Relaxed point defects in CaNb2O6 (Pbcn)

Each is one defect in a periodic cell, named by the atoms that it adds and removes. Nearby atoms may have rearranged, and its site needn't be the most stable one. Unless it was free, the lattice is the bulk crystal's, which may come from another functional.

One interstitial H atom (Ca16HNb32O96, charge -1), loosely relaxed in r2SCAN:
145
Lattice="0 -11.5675 0 0 -5.7838 10.435 -15.0014 0 0" pbc="T T T"
O -13.592 -8.932 0.042
O -9.036 -6.191 0.09
O -13.568 -3.262 0.082
O -8.972 -0.38 0.067
O -11.31 -7.908 0.37
O -1.295 -11.016 0.468
O -6.212 -8.134 0.483
O -1.318 -5.236 0.456
O -6.188 -2.36 0.471
O -11.066 -10.672 0.737
O -11.165 -5.022 0.724
O -11.381 -2.091 0.666
Nb -2.475 -9.764 1.028
Nb -5.052 -6.866 1.033
Nb -2.466 -3.97 1.033
Nb -5.035 -1.089 1.027
Ca -7.542 -9.967 1.297
Ca -0.001 -7.082 1.266
Ca -7.527 -4.212 1.304
Ca -14.952 -1.257 1.268
Nb -12.281 -9.282 1.523
Nb -12.553 -3.961 1.572
Nb -9.975 -1.07 1.569
Nb -10.138 -6.891 1.704
O -3.874 -10.784 1.938
O -3.655 -7.893 1.934
O -3.871 -4.994 1.934
O -3.627 -2.097 1.941
O -13.467 -10.989 2.091
O -8.929 -8.163 2.14
O -13.665 -5.277 2.121
O -8.841 -2.362 2.128
H -12.748 -11.539 2.445
O -6.032 -11.973 2.551
O -1.509 -9.101 2.567
O -6.042 -6.179 2.555
O -1.473 -3.306 2.563
O -8.953 -11.207 2.702
O -13.695 -8.395 2.701
O -8.946 -5.41 2.698
O -13.553 -2.497 2.675
O -1.331 -6.326 3.045
O -1.274 -12.112 3.063
O -6.215 -9.214 3.07
O -6.184 -3.423 3.064
O -11.195 -12.359 3.241
O -11.362 -3.658 3.278
O -11.412 -9.557 3.444
O -11.015 -6.475 3.518
Nb -2.45 -13.359 3.632
Nb -5.048 -10.472 3.63
Nb -2.483 -7.586 3.63
Nb -5.03 -4.685 3.639
Ca -14.888 -10.244 3.826
Ca -7.503 -13.174 3.902
Ca -7.553 -7.373 3.893
Ca -14.992 -4.546 3.895
Nb -12.477 -7.657 4.117
Nb -12.522 -13.437 4.214
Nb -9.952 -10.516 4.227
Nb -9.944 -4.67 4.184
O -3.851 -12.344 4.548
O -3.657 -9.448 4.546
O -3.875 -6.562 4.544
O -3.632 -3.674 4.552
O -13.666 -12.129 4.723
O -13.663 -6.37 4.655
O -8.817 -9.209 4.769
O -8.776 -3.401 4.757
O -1.475 -14.051 5.165
O -6.035 -11.165 5.153
O -1.492 -8.243 5.161
O -6.021 -5.362 5.165
O -13.536 -3.345 5.247
O -8.936 -11.989 5.302
O -13.512 -9.07 5.316
O -8.889 -6.122 5.345
O -1.296 -10.993 5.635
O -6.175 -13.925 5.686
O -6.2 -8.128 5.672
O -1.312 -5.25 5.683
O -11.356 -13.716 5.879
O -11.1 -10.823 5.937
O -11.344 -7.9 5.908
O -11.102 -4.996 5.892
Nb -5.033 -12.649 6.244
Nb -2.465 -9.752 6.224
Nb -5.046 -6.864 6.243
Nb -2.464 -3.982 6.252
Ca -0.033 -12.813 6.48
Ca -7.504 -9.97 6.533
Ca -14.944 -7.102 6.469
Ca -7.522 -4.203 6.536
Nb -9.967 -12.673 6.804
Nb -12.505 -9.779 6.817
Nb -9.95 -6.873 6.785
Nb -12.526 -4.031 6.767
O -3.635 -13.67 7.157
O -3.861 -10.772 7.152
O -3.644 -7.876 7.156
O -3.87 -4.991 7.163
O -13.685 -11.05 7.339
O -13.679 -5.296 7.336
O -8.831 -13.95 7.384
O -8.806 -8.149 7.364
O -1.48 -14.87 7.783
O -13.602 -14.086 7.795
O -6.032 -11.962 7.763
O -1.481 -9.075 7.758
O -6.044 -6.178 7.767
O -8.938 -11.208 7.907
O -13.557 -8.313 7.905
O -8.963 -5.396 7.933
O -6.191 -14.982 8.307
O -1.334 -12.094 8.283
O -6.175 -9.2 8.295
O -1.297 -6.322 8.28
O -11.18 -12.321 8.417
O -11.411 -15.251 8.458
O -11.384 -9.488 8.542
O -11.131 -6.566 8.49
Nb -2.461 -7.576 8.844
Nb -5.047 -16.259 8.857
Nb -2.48 -13.367 8.854
Nb -5.028 -10.476 8.853
Ca -14.963 -16.053 9.131
Ca 0.001 -10.235 9.111
Ca -7.521 -7.376 9.136
Ca -7.541 -13.129 9.154
Nb -12.63 -13.331 9.271
Nb -9.996 -16.233 9.411
Nb -9.941 -10.55 9.446
Nb -12.515 -7.599 9.381
O -3.649 -15.243 9.771
O -3.877 -12.352 9.767
O -3.638 -9.457 9.77
O -3.86 -6.564 9.771
O -8.809 -14.987 9.944
O -13.716 -12.037 9.918
O -13.664 -6.315 9.922
O -8.82 -9.225 9.959
O -6.044 -16.953 10.38
O -1.494 -14.047 10.384
O -6.05 -11.171 10.363
O -1.465 -8.263 10.374

One interstitial H atom (Ca16HNb32O96, atomic moments summing to 0.9 μB), loosely relaxed in r2SCAN:
145
Lattice="0 -11.5675 0 0 -5.7838 10.435 -15.0014 0 0" pbc="T T T"
O -13.57 -8.964 0.024
O -8.969 -0.392 0.046
O -8.978 -6.182 0.058
O -13.553 -3.266 0.068
O -1.301 -11.028 0.488
O -6.189 -8.15 0.478
O -1.324 -5.251 0.465
O -6.185 -2.362 0.478
O -11.107 -10.738 0.644
O -11.397 -7.834 0.583
O -11.133 -4.983 0.672
O -11.378 -2.087 0.654
Nb -2.465 -9.762 1.038
Nb -5.039 -6.876 1.037
Nb -2.47 -3.981 1.032
Nb -5.034 -1.088 1.037
Ca -7.515 -9.984 1.302
Ca -14.992 -7.079 1.281
Ca -7.504 -4.189 1.299
Ca -14.997 -1.308 1.28
Nb -12.343 -9.502 1.498
Nb -9.977 -6.863 1.594
Nb -12.543 -3.97 1.568
Nb -9.971 -1.074 1.562
O -3.863 -10.784 1.949
O -3.638 -7.894 1.946
O -3.869 -4.999 1.947
O -3.635 -2.103 1.949
O -13.55 -11.058 2.14
O -8.83 -8.151 2.125
O -13.677 -5.255 2.131
O -8.843 -2.363 2.134
O -6.042 -11.96 2.547
O -6.041 -6.18 2.549
O -1.461 -3.284 2.54
H -12.853 -11.607 2.551
O -1.462 -9.071 2.552
O -8.983 -11.192 2.673
O -13.541 -8.274 2.684
O -8.963 -5.401 2.664
O -13.541 -2.503 2.677
O -1.295 -12.102 3.073
O -6.189 -9.21 3.073
O -1.317 -6.313 3.063
O -6.187 -3.424 3.075
O -11.233 -12.334 3.215
O -11.336 -9.424 3.346
O -11.14 -6.562 3.284
O -11.363 -3.674 3.275
Nb -2.459 -13.363 3.635
Nb -5.033 -10.474 3.638
Nb -2.468 -7.578 3.637
Nb -5.031 -4.69 3.641
Ca -7.505 -13.168 3.905
Ca -14.96 -10.265 3.877
Ca -7.5 -7.392 3.912
Ca -0.011 -4.502 3.903
Nb -12.522 -13.438 4.224
Nb -9.964 -10.473 4.206
Nb -12.537 -7.59 4.214
Nb -9.97 -4.703 4.182
O -3.853 -12.346 4.556
O -3.641 -9.452 4.554
O -3.864 -6.562 4.555
O -3.638 -3.673 4.557
O -13.675 -12.139 4.734
O -8.812 -3.438 4.741
O -8.802 -9.209 4.774
O -13.691 -6.317 4.764
O -1.463 -14.07 5.147
O -6.034 -11.173 5.151
O -1.469 -8.267 5.151
O -6.038 -5.388 5.152
O -8.97 -11.988 5.275
O -13.536 -9.075 5.289
O -8.961 -6.188 5.274
O -13.536 -3.34 5.272
O -6.178 -13.926 5.681
O -1.307 -11.014 5.662
O -6.178 -8.144 5.689
O -1.324 -5.255 5.691
O -11.352 -13.707 5.888
O -11.13 -10.799 5.904
O -11.371 -7.896 5.9
O -11.137 -5.019 5.867
Nb -5.03 -12.654 6.245
Nb -2.467 -9.757 6.238
Nb -5.034 -6.866 6.249
Nb -2.469 -3.979 6.253
Ca -0.034 -12.843 6.502
Ca -7.483 -9.975 6.532
Ca -0.014 -7.088 6.536
Ca -7.488 -4.185 6.52
Nb -9.958 -12.662 6.802
Nb -12.527 -9.776 6.803
Nb -9.955 -6.883 6.79
Nb -12.532 -4.018 6.795
O -3.637 -13.67 7.164
O -3.86 -10.775 7.162
O -3.638 -7.882 7.164
O -3.868 -4.993 7.168
O -13.685 -11.05 7.346
O -8.807 -13.936 7.36
O -8.809 -8.15 7.362
O -13.681 -5.279 7.374
O -1.464 -9.05 7.748
O -1.466 -14.848 7.765
O -13.573 -14.069 7.826
O -6.036 -11.957 7.757
O -6.039 -6.173 7.763
O -8.953 -11.18 7.884
O -13.55 -8.296 7.895
O -8.954 -5.392 7.873
O -6.178 -14.984 8.302
O -1.335 -12.084 8.29
O -6.173 -9.203 8.305
O -1.327 -6.3 8.31
O -11.374 -15.234 8.466
O -11.136 -12.336 8.476
O -11.373 -9.463 8.498
O -11.131 -6.559 8.479
Nb -5.033 -16.259 8.864
Nb -2.473 -13.365 8.859
Nb -5.027 -10.481 8.861
Nb -2.475 -7.578 8.856
Ca -14.99 -16.032 9.146
Ca -7.496 -13.155 9.134
Ca -0.015 -10.235 9.118
Ca -7.493 -7.379 9.133
Nb -12.611 -13.32 9.321
Nb -9.968 -16.252 9.371
Nb -9.966 -10.492 9.402
Nb -12.533 -7.578 9.39
O -3.638 -15.247 9.78
O -3.871 -12.353 9.776
O -3.638 -9.46 9.776
O -3.867 -6.566 9.78
O -8.818 -14.989 9.95
O -13.726 -12.036 9.923
O -13.685 -6.311 9.948
O -8.815 -9.215 9.954
O -6.044 -16.961 10.373
O -1.472 -14.061 10.372
O -6.045 -11.181 10.368
O -1.464 -8.286 10.362

One interstitial H atom (Ca32HNb64O192, charge +1), loosely relaxed in r2SCAN:
289
Lattice="0 -11.5675 -10.435 0 11.5675 -10.435 15.0014 0 -10.435" pbc="T T T"
Ca 14.979 -1.339 -30.023
O 13.712 -0.535 -28.229
Nb 12.545 -1.796 -27.665
O 11.15 -0.784 -26.747
O 11.368 2.109 -26.747
O 13.545 -2.507 -26.159
O 8.966 0.387 -26.16
O 13.544 3.279 -26.154
O 13.676 -5.258 -25.614
O 13.689 0.53 -25.62
Nb 12.53 -3.981 -25.054
Nb 9.971 -1.09 -25.057
Nb 12.536 1.798 -25.055
Ca 14.98 -7.084 -24.796
Ca 14.983 -1.305 -24.772
Ca 14.984 4.487 -24.777
O 11.363 -2.108 -24.139
O 11.138 0.785 -24.138
O 11.362 3.675 -24.138
O 8.961 -0.391 -23.551
O 13.539 -3.275 -23.549
O 13.538 2.504 -23.546
O 6.047 0.397 -23.43
O 13.682 -6.312 -23.005
O 8.817 -3.421 -23.003
O 13.674 -0.524 -23.004
O 8.817 2.362 -23.009
O 13.674 5.256 -23.002
O 3.863 -0.774 -22.826
Nb 12.535 -7.586 -22.446
Nb 9.967 -4.694 -22.443
Nb 12.526 -1.799 -22.444
Nb 9.964 1.088 -22.447
Nb 12.526 3.981 -22.444
Ca 14.984 -4.475 -22.173
Ca 7.506 -1.592 -22.177
Ca 14.992 1.302 -22.173
Ca 7.513 4.188 -22.18
Ca 14.989 7.084 -22.176
Nb 5.046 1.09 -21.938
O 11.14 -6.571 -21.528
O 11.36 -3.674 -21.528
O 11.129 -0.785 -21.527
O 11.357 2.105 -21.529
O 11.131 4.997 -21.526
O 11.36 7.89 -21.529
O 6.173 -3.412 -21.338
O 6.177 2.362 -21.345
O 13.549 -8.291 -20.94
O 8.962 -5.399 -20.935
O 13.537 -2.504 -20.939
O 8.95 0.387 -20.941
O 13.534 3.276 -20.937
O 8.956 6.169 -20.939
O 13.537 9.054 -20.946
O 6.014 -0.389 -20.817
O 13.715 -11.033 -20.376
O 13.677 -5.254 -20.397
O 8.809 -2.363 -20.394
O 13.676 0.525 -20.398
O 8.811 3.417 -20.393
O 13.677 6.307 -20.397
O 3.625 -2.087 -20.217
O 3.869 0.838 -20.198
Nb 12.545 -9.765 -19.833
Nb 9.973 -6.877 -19.834
Nb 12.527 -3.98 -19.836
Nb 9.959 -1.09 -19.836
Nb 12.526 1.797 -19.837
Nb 9.96 4.691 -19.835
Nb 12.528 7.58 -19.838
Ca 14.976 -7.069 -19.562
Ca 7.5 -4.195 -19.569
Ca 14.993 -1.301 -19.568
Ca 7.503 1.587 -19.563
Ca 14.994 4.476 -19.57
Nb 2.593 2.014 -19.377
Nb 5.024 -1.088 -19.3
Nb 5.065 4.74 -19.279
O 11.374 -7.895 -18.921
O 11.135 -4.999 -18.919
O 11.356 -2.107 -18.921
O 11.127 0.783 -18.92
O 11.355 3.673 -18.92
O 11.133 6.566 -18.919
O 11.373 9.463 -18.918
O 6.161 -2.359 -18.719
O 1.495 0.492 -18.696
O 6.18 3.436 -18.738
O 13.554 -9.062 -18.326
O 8.963 -6.175 -18.329
O 13.536 -3.277 -18.331
O 8.947 -0.385 -18.33
H 2.222 -0.088 -18.35
O 13.533 2.5 -18.331
O 8.956 5.398 -18.327
O 13.544 8.288 -18.337
O 6.038 -5.393 -18.199
O 1.456 -2.504 -18.193
O 6.005 0.387 -18.193
O 1.457 3.279 -18.198
O 6.043 6.179 -18.192
O 8.824 -9.205 -17.792
O 13.68 -6.308 -17.784
O 8.812 -3.422 -17.79
O 13.677 -0.527 -17.789
O 8.808 2.363 -17.785
O 13.676 5.251 -17.793
O 8.821 8.15 -17.784
O 3.739 -0.756 -17.671
O 3.863 -6.568 -17.604
O 3.631 -3.673 -17.595
O 3.671 2.161 -17.631
O 3.849 5.01 -17.614
Nb 9.975 -10.476 -17.231
Nb 12.533 -7.584 -17.223
Nb 9.965 -4.692 -17.229
Nb 12.527 -1.799 -17.23
Nb 9.961 1.091 -17.227
Nb 12.525 3.98 -17.232
Nb 9.969 6.875 -17.225
Ca 7.508 -7.378 -16.965
Ca 14.992 -4.475 -16.959
Ca 7.509 -1.597 -16.953
Ca 0.006 1.297 -16.958
Ca 14.994 1.302 -16.962
Ca 14.981 7.07 -16.964
Ca 7.507 9.982 -16.96
Ca 7.516 4.2 -16.946
Nb 5.036 -4.697 -16.69
Nb 5.031 1.104 -16.674
Nb 2.472 3.998 -16.668
Nb 5.023 6.887 -16.671
Nb 2.463 -1.879 -16.636
O 11.139 -6.568 -16.31
O 11.358 -3.676 -16.313
O 11.131 -0.783 -16.311
O 11.356 2.106 -16.311
O 11.135 4.999 -16.31
O 11.366 7.894 -16.314
O 6.181 -9.203 -16.13
O 6.18 -3.425 -16.123
O 1.316 -0.577 -16.131
O 6.187 2.366 -16.124
O 1.312 5.26 -16.119
O 6.178 8.155 -16.12
O 8.96 -5.397 -15.721
O 13.535 -2.505 -15.724
O 8.952 0.385 -15.72
O 13.535 3.276 -15.726
O 8.959 6.17 -15.719
O 6.046 -6.177 -15.592
O 1.453 -3.329 -15.574
O 6.022 -0.395 -15.604
O 1.472 2.496 -15.605
O 6.033 5.398 -15.592
O 8.82 -8.148 -15.184
O 13.679 -5.257 -15.183
O 8.817 -2.364 -15.176
O 13.679 0.526 -15.181
O 8.821 3.42 -15.174
O 8.821 9.204 -15.182
O 3.638 -7.892 -14.99
O 3.865 -5.008 -14.992
O 3.646 -2.131 -14.98
O 3.852 0.787 -15.012
O 3.635 3.685 -14.998
O 3.858 6.571 -14.995
Nb 9.968 -6.875 -14.62
Nb 12.528 -3.985 -14.623
Nb 9.965 -1.089 -14.619
Nb 12.53 1.799 -14.622
Nb 9.97 4.694 -14.615
Ca 7.514 -9.974 -14.363
Ca 14.99 -1.303 -14.357
Ca 7.508 -4.196 -14.349
Ca 7.514 1.594 -14.339
Ca 7.509 7.376 -14.347
Nb 5.042 -6.879 -14.091
Nb 2.471 -4.012 -14.055
Nb 5.04 -1.091 -14.071
Nb 2.461 1.803 -14.075
Nb 5.036 4.7 -14.072
Nb 2.458 7.588 -14.078
Nb 5.029 10.471 -14.089
O 11.133 -5 -13.703
O 11.36 -2.109 -13.704
O 11.137 0.784 -13.702
O 11.365 3.677 -13.7
O 11.136 6.569 -13.701
O 6.181 -8.153 -13.516
O 1.324 -5.283 -13.494
O 6.189 -2.361 -13.514
O 1.314 0.527 -13.526
O 6.184 3.424 -13.519
O 1.313 6.314 -13.518
O 6.179 9.205 -13.517
O 8.958 -6.174 -13.113
O 13.536 -3.283 -13.117
O 8.962 -0.385 -13.109
O 13.541 2.503 -13.116
O 8.96 5.396 -13.109
O 1.452 -8.274 -12.992
O 6.037 -5.398 -12.978
O 1.464 -2.513 -12.984
O 6.037 0.39 -12.987
O 1.459 3.282 -12.988
O 6.037 6.18 -12.98
O 1.452 9.072 -12.984
O 8.817 -3.421 -12.569
O 13.68 -0.531 -12.569
O 8.825 2.366 -12.564
O 3.619 -9.452 -12.371
O 3.86 -6.559 -12.39
O 3.64 -3.679 -12.38
O 3.861 -0.787 -12.394
O 3.637 2.106 -12.394
O 3.861 5.002 -12.388
O 3.63 7.898 -12.388
Nb 9.965 -4.695 -12.011
Nb 12.527 -1.806 -12.017
Nb 9.974 1.092 -12.007
Ca 14.98 1.288 -11.753
Ca 7.514 -1.586 -11.735
Ca 7.505 4.196 -11.735
Nb 2.457 -7.559 -11.52
Nb 5.042 -4.684 -11.471
Nb 2.465 -1.801 -11.473
Nb 5.031 1.091 -11.47
Nb 2.464 3.984 -11.472
Nb 5.028 6.881 -11.469
Nb 2.459 9.773 -11.48
O 11.144 -0.785 -11.091
O 11.375 2.101 -11.091
O 1.315 -6.31 -10.908
O 6.192 -3.416 -10.906
O 1.315 -0.529 -10.915
O 6.18 2.364 -10.913
O 1.316 5.256 -10.912
O 1.316 11.044 -10.901
O 8.967 0.387 -10.5
O 1.436 -9.051 -10.367
O 6.048 -6.174 -10.371
O 1.462 -3.285 -10.375
O 6.037 -0.389 -10.375
O 1.459 2.504 -10.375
O 6.033 5.4 -10.374
O 1.455 8.292 -10.373
O 8.827 -2.364 -9.96
O 8.824 3.418 -9.961
O 3.618 -7.889 -9.764
O 3.871 -5.006 -9.782
O 3.637 -2.11 -9.784
O 3.861 0.784 -9.782
O 3.635 3.679 -9.783
O 3.859 6.579 -9.776
Nb 9.976 -1.09 -9.399
Ca 7.519 -4.182 -9.129
Ca 7.505 1.59 -9.134
Nb 2.467 -3.984 -8.866
Nb 5.033 -1.093 -8.865
Nb 2.464 1.8 -8.864
Nb 5.03 4.693 -8.865
Nb 2.457 7.587 -8.864
O 11.151 0.784 -8.484
O 1.32 -5.257 -8.302
O 6.182 -2.364 -8.301
O 1.317 0.527 -8.304
O 6.18 3.421 -8.306
O 1.314 6.311 -8.304
O 8.968 -0.387 -7.894
O 1.461 -2.506 -7.768
O 6.039 0.389 -7.767
O 1.459 3.28 -7.762
O 3.64 -3.676 -7.174
O 3.862 -0.785 -7.173
O 3.635 2.107 -7.171
Nb 2.463 -1.798 -6.259
Nb 5.034 1.091 -6.26
Nb 2.466 3.982 -6.254
O 1.317 -0.526 -5.694
O 1.316 5.251 -5.691
O 1.46 -3.279 -5.157
O 6.036 -0.391 -5.157
O 1.462 2.498 -5.152
O 3.636 -2.11 -4.567
O 3.864 0.783 -4.561
Nb 2.469 1.793 -3.652
O 1.318 0.528 -3.083
